Relaxed structures: P-3m1 Ni2In3(0001) on Fm-3m Cu(111)

1 cell of Ni2In3(0001) on 3 of Cu(111), with [2-1-10] along [1-21]; the film is strained by −0.1% and −0.1% in the plane and +0.3% along its normal. The learned potential PET-MAD placed the film on the substrate, for up to three pairs of terminations. DFT then relaxed up to 6 Å on each side of the interface, with the rest of the substrate held and the rest of the film rigid, and the same atoms of each slab alone.

The interface (18 Cu, 9 In and 6 Ni atoms), relaxed in r2SCAN+rVV10:
33
Lattice="0 4.3716 0 -3.7859 -2.1858 0 0 0 40.32" pbc="T T F"
Cu -3.785 0.724 6.972
Cu -1.261 0.724 6.972
Cu -2.523 2.909 6.972
Cu -2.524 1.452 9
Cu 0 1.452 9
Cu -1.262 3.638 9
Cu -2.519 0.002 11.033
Cu -3.781 2.188 11.033
Cu -1.257 2.188 11.033
Cu -2.526 -1.447 13.074
Cu -3.782 0.737 13.076
Cu -1.26 0.745 13.076
Cu -1.268 -0.702 15.097
Cu -2.538 1.489 15.124
Cu -0.01 1.477 15.129
Cu -2.494 0.041 17.135
Cu -1.29 2.238 17.144
Cu -0.024 0.002 17.196
In -3.756 -0.582 19.277
Ni -1.23 -0.584 20.331
In -2.491 1.607 21.059
Ni -3.75 -0.574 21.837
In -1.228 -0.576 22.93
In -3.75 -0.572 24.481
Ni -1.226 -0.572 25.603
In -2.488 1.614 26.349
Ni -3.75 -0.572 27.096
In -1.226 -0.572 28.217
In -3.749 -0.572 29.767
Ni -1.222 -0.574 30.808
In -2.484 1.612 31.667
Ni -3.742 -0.572 32.383
In -1.216 -0.572 33.466

The strained slab of P-3m1 Ni2In3(0001) alone (9 In and 6 Ni atoms), relaxed in r2SCAN+rVV10:
15
Lattice="0 4.3716 0 -3.7859 -2.1858 0 0 0 28" pbc="T T F"
In -3.752 -0.549 6.88
Ni -1.229 -0.55 7.933
In -2.491 1.636 8.673
Ni -3.751 -0.545 9.525
In -1.23 -0.55 10.559
In -3.754 -0.547 12.134
Ni -1.23 -0.547 13.256
In -2.492 1.638 14.002
Ni -3.754 -0.547 14.749
In -1.23 -0.547 15.87
In -3.753 -0.547 17.42
Ni -1.226 -0.549 18.461
In -2.488 1.636 19.32
Ni -3.746 -0.547 20.036
In -1.22 -0.548 21.118
